Relaxed surfaces of KVTeO5 (P21/c)

Miller indices refer to the conventional cell with roughly a = 6.2 Å, b = 11.6 Å, c = 7.1 Å, beta = 105.0°. A slab's termination, or an adsorbate's site, needn't be the most stable one. Unless it was free, the lattice is the bulk crystal's, which may come from another functional.

A (001) slab (8 K, 40 O, 8 Te and 8 V atoms), relaxed in r2SCAN+rVV10:
64
Lattice="6.3296 0 0 0 11.4016 0 0 0 28.2697" pbc="T T F"
O 4.619 10.652 7.479
O 3.016 5.239 7.737
K 5.141 1.94 7.919
Te 4.319 6.19 8.543
V 3.674 10.278 8.737
O 2.119 11.214 8.733
O 3.347 8.663 8.845
O 5.489 4.585 8.89
O 0.73 6.758 9.201
O 3.126 2.303 9.511
Te 0.998 5.006 9.52
V 1.999 1.181 9.907
O 0.508 1.891 9.962
K 0.674 9.168 10.064
O 4.615 10.843 10.211
O 3.557 6.001 10.334
K 4.543 3.453 11.345
O 0.463 5.095 11.402
O 2.362 0.354 11.454
O 4.866 8.225 11.472
V 3.648 7.165 11.746
O 2.276 8.012 11.973
Te 4.071 10.771 12.059
O 4.732 1.068 12.573
O 2.26 3.301 12.617
O 6.184 10.418 12.591
V 1.043 4.336 12.948
Te 0.423 0.692 13.251
O 4.049 6.249 13.254
O 6.111 3.48 13.594
K 0.104 7.933 13.579
O 1.552 5.559 14.133
O 2.082 11.26 14.137
K 3.529 2.232 14.691
O 3.853 9.18 14.676
O 5.914 0.548 15.015
Te 3.21 6.393 15.019
V 2.591 10.037 15.322
O 3.78 4.717 15.679
O 5.231 6.769 15.697
O 1.374 9.002 15.652
Te 5.892 5.07 16.21
O 1.358 2.311 16.297
V 6.315 1.464 16.523
O 5.097 2.524 16.798
O 1.272 6.055 16.815
K 5.421 9.153 16.925
O 3.17 10.796 16.868
O 0.076 0.3 17.935
O 5.349 5.142 18.059
K 2.96 3.467 18.206
O 3.126 7.592 18.308
V 1.635 6.882 18.362
Te 2.636 10.707 18.75
O 0.508 8.004 18.759
O 2.904 1.057 19.069
O 0.287 2.962 19.425
O 4.474 10.286 19.379
V 6.289 4.577 19.532
O 1.515 5.513 19.536
Te 5.644 0.489 19.727
K 4.822 7.64 20.35
O 0.618 10.94 20.533
O 5.344 4.951 20.791
